Relaxed structures: P42/mnm TiO2(101) on I41/a BaMoO4(101)

3 cells of TiO2(101) on 2 of BaMoO4(101), with [10-1] along [010]; the film is strained by +2.4% and +0.3% in the plane and −0.8% along its normal. The learned potential PET-MAD placed the film on the substrate, for up to three pairs of terminations. DFT then relaxed up to 6 Å on each side of the interface, with the rest of the substrate held and the rest of the film rigid, and the same atoms of each slab alone.

The strained slab of P42/mnm TiO2(101) alone (96 O and 48 Ti atoms), relaxed in r2SCAN+rVV10:
144
Lattice="5.5882 0 0 0 13.807 0 0 0 32" pbc="T T F"
O 1.457 2.728 6.679
O 4.252 2.982 6.679
O 1.457 7.33 6.678
O 4.252 7.584 6.679
O 1.458 11.932 6.679
O 4.251 12.186 6.679
Ti 0.044 1.93 7.452
Ti 2.837 3.778 7.452
Ti 0.044 6.532 7.452
Ti 2.838 8.381 7.452
Ti 0.045 11.134 7.452
Ti 2.838 12.983 7.453
O 1.115 0.336 8.114
O 3.91 0.771 8.113
O 1.114 4.937 8.113
O 3.91 5.373 8.114
O 1.116 9.541 8.114
O 3.908 9.976 8.113
O 5.466 2.64 9.116
O 2.672 3.069 9.116
O 5.466 7.242 9.116
O 2.672 7.671 9.116
O 5.467 11.844 9.116
O 2.672 12.274 9.116
Ti 3.856 1.601 9.797
Ti 1.061 4.107 9.799
Ti 3.856 6.203 9.797
Ti 1.061 8.71 9.799
Ti 3.856 10.806 9.797
Ti 1.061 13.312 9.799
O 5.119 0.328 10.579
O 2.325 0.78 10.579
O 5.119 4.93 10.579
O 2.325 5.382 10.579
O 5.119 9.533 10.579
O 2.325 9.985 10.578
O 3.84 2.601 11.54
O 1.045 3.11 11.54
O 3.84 7.203 11.54
O 1.045 7.712 11.54
O 3.84 11.806 11.54
O 1.045 12.314 11.54
Ti 2.305 1.704 12.299
Ti 5.097 4.005 12.302
Ti 2.305 6.306 12.299
Ti 5.097 8.607 12.302
Ti 2.305 10.909 12.299
Ti 5.097 13.21 12.302
O 3.515 0.301 13.045
O 0.725 0.806 13.044
O 3.515 4.904 13.045
O 0.725 5.409 13.044
O 3.515 9.506 13.045
O 0.725 10.011 13.044
O 2.241 2.602 14.024
O 5.038 3.105 14.022
O 2.241 7.204 14.024
O 5.038 7.707 14.022
O 2.241 11.807 14.024
O 5.038 12.309 14.022
Ti 0.665 1.704 14.765
Ti 3.457 4.005 14.768
Ti 0.665 6.306 14.765
Ti 3.457 8.607 14.768
Ti 0.665 10.909 14.765
Ti 3.457 13.21 14.768
O 1.874 0.301 15.511
O 4.672 0.806 15.509
O 1.874 4.904 15.511
O 4.672 5.409 15.509
O 1.874 9.506 15.511
O 4.672 10.011 15.509
O 0.601 2.602 16.489
O 3.397 3.105 16.487
O 0.601 7.204 16.489
O 3.397 7.707 16.487
O 0.601 11.807 16.489
O 3.397 12.309 16.487
Ti 4.612 1.704 17.23
Ti 1.816 4.005 17.233
Ti 4.612 6.306 17.23
Ti 1.816 8.607 17.233
Ti 4.612 10.909 17.23
Ti 1.816 13.21 17.233
O 0.234 0.301 17.976
O 3.032 0.806 17.975
O 0.234 4.904 17.976
O 3.032 5.409 17.975
O 0.234 9.506 17.976
O 3.032 10.011 17.975
O 4.548 2.602 18.954
O 1.757 3.105 18.953
O 4.548 7.204 18.954
O 1.757 7.707 18.953
O 4.548 11.807 18.954
O 1.757 12.309 18.953
Ti 2.972 1.704 19.696
Ti 0.176 4.005 19.698
Ti 2.972 6.306 19.696
Ti 0.176 8.607 19.698
Ti 2.972 10.909 19.696
Ti 0.176 13.21 19.698
O 4.244 0.296 20.455
O 1.448 0.808 20.457
O 4.244 4.898 20.455
O 1.448 5.411 20.457
O 4.244 9.501 20.455
O 1.448 10.013 20.457
O 2.958 2.629 21.427
O 0.163 3.074 21.427
O 2.958 7.231 21.427
O 0.163 7.676 21.427
O 2.958 11.834 21.427
O 0.163 12.279 21.427
Ti 1.426 1.817 22.203
Ti 4.22 3.886 22.207
Ti 1.426 6.42 22.203
Ti 4.22 8.489 22.207
Ti 1.426 11.022 22.203
Ti 4.22 13.091 22.207
O 2.619 0.34 22.884
O 5.412 0.762 22.882
O 2.619 4.942 22.884
O 5.412 5.364 22.882
O 2.619 9.544 22.884
O 5.412 9.967 22.882
O 1.352 2.627 23.899
O 4.147 3.079 23.899
O 1.352 7.229 23.899
O 4.147 7.681 23.899
O 1.352 11.831 23.899
O 4.147 12.283 23.899
Ti 5.272 1.46 24.542
Ti 2.477 4.239 24.541
Ti 5.272 6.063 24.542
Ti 2.477 8.841 24.541
Ti 5.272 10.665 24.542
Ti 2.477 13.444 24.541
O 1.032 0.4 25.328
O 3.825 0.701 25.328
O 1.032 5.003 25.328
O 3.825 5.303 25.328
O 1.032 9.605 25.328
O 3.825 9.906 25.328
